Relaxed point defects in BeTe (F-43m)

Each is one defect in a periodic cell, named by the atoms that it adds and removes. Nearby atoms may have rearranged, and its site needn't be the most stable one. Unless it was free, the lattice is the bulk crystal's, which may come from another functional.

One interstitial H atom (Be27HTe27, charge +1), loosely relaxed in r2SCAN+rVV10:
55
Lattice="-8.4583 0 8.4583 0 8.4583 8.4583 -8.4583 8.4583 0" pbc="T T T"
Be -2.837 2.842 0.013
Be -2.832 0.018 2.814
Be -5.639 2.828 2.819
Be -0.081 2.905 2.841
Be -2.832 5.663 2.831
Be -5.515 8.308 2.942
Te -4.236 4.255 4.22
Te -7.071 7.075 4.234
Te -9.881 9.893 4.219
Be -5.643 0.018 5.625
Be -8.446 2.842 5.62
Be -2.826 2.841 5.629
Be -11.283 5.665 5.635
Be -5.626 5.663 5.624
Be -8.469 8.501 5.643
Be -8.462 14.081 5.634
Be -2.774 8.402 5.682
Be -5.656 11.307 5.667
Te -7.067 4.294 7.015
Te -9.88 7.093 7.037
Te -12.695 9.894 7.034
Te -9.872 12.696 7.046
Te -4.228 7.058 7.056
Te -7.049 9.889 7.051
Be -5.618 2.903 8.377
Be -8.469 5.686 8.448
Be -11.275 8.501 8.448
Be -8.487 16.802 8.428
Be -5.639 8.473 8.459
Be -8.458 11.29 8.456
Be -11.283 14.084 8.454
Be -5.653 14.096 8.46
Te -9.9 4.293 9.85
Te -12.682 7.072 9.844
Te -15.61 10.013 9.768
Te -7.054 7.077 9.864
Te -9.865 9.891 9.864
Te -4.234 9.89 9.862
Te -12.7 12.697 9.872
Te -7.048 12.698 9.868
Te -9.887 15.504 9.875
H -14.353 9.766 11.019
Be -5.644 5.664 11.27
Be -8.46 8.474 11.276
Be -11.25 11.305 11.26
Be -8.454 14.096 11.264
Te -9.857 7.055 12.689
Te -12.631 9.918 12.745
Te -7.054 9.889 12.682
Te -15.501 12.699 12.673
Te -9.867 12.719 12.689
Te -12.693 15.531 12.681
Te -9.842 9.906 15.533
Te -12.686 12.718 15.509
Te -15.501 15.504 15.485

One interstitial H atom (Be27HTe27, charge -1), loosely relaxed in r2SCAN+rVV10:
55
Lattice="-8.4583 0 8.4583 0 8.4583 8.4583 -8.4583 8.4583 0" pbc="T T T"
Be -5.663 5.667 0.027
Be -2.802 0.087 2.811
Be -5.648 2.846 2.836
Be -8.464 5.674 2.825
Be -2.831 5.659 2.829
Be -5.653 8.47 2.842
Te -4.238 4.259 4.248
Te -9.864 9.919 4.25
Te -7.07 7.079 4.259
Be -2.836 8.477 5.646
Be -5.68 0.094 5.685
Be -2.832 2.841 5.662
Be -8.475 2.867 5.658
Be -5.653 5.657 5.662
Be -0.017 5.665 5.666
Be -8.526 8.433 5.704
Be -5.721 11.215 5.723
Te -9.931 7.007 7.008
Te -7.081 4.289 7.075
Te -4.242 7.083 7.067
Te -7.089 9.815 7.101
Te -12.695 9.913 7.092
Te -9.876 12.718 7.073
Be -11.237 8.426 8.421
Be -8.467 0.052 8.475
Be -11.292 2.875 8.474
Be -5.654 2.873 8.467
Be -2.826 5.665 8.468
Be -8.471 5.779 8.482
Be -5.689 8.424 8.535
Be -8.473 11.26 8.473
Te -9.869 4.283 9.876
Te -12.697 7.085 9.875
Te -9.848 9.819 9.857
Te -15.509 9.92 9.89
Te -4.242 9.917 9.864
Te -12.626 12.664 9.858
Te -7.074 12.712 9.879
Te -9.878 15.557 9.873
Te -6.998 7.004 9.952
Be -11.221 11.214 11.231
Be -8.472 2.866 11.295
Be -8.417 8.425 11.255
Be -13.576 13.695 11.826
Te -9.854 12.677 12.628
Te -9.876 7.074 12.7
Te -12.707 9.891 12.7
Te -7.083 9.921 12.696
H -12.714 12.906 12.687
Te -12.694 15.74 12.715
Te -15.546 12.67 12.774
Be -11.851 13.668 13.55
Te -9.893 9.917 15.52
Te -12.778 12.676 15.544
Te -15.522 15.555 15.528
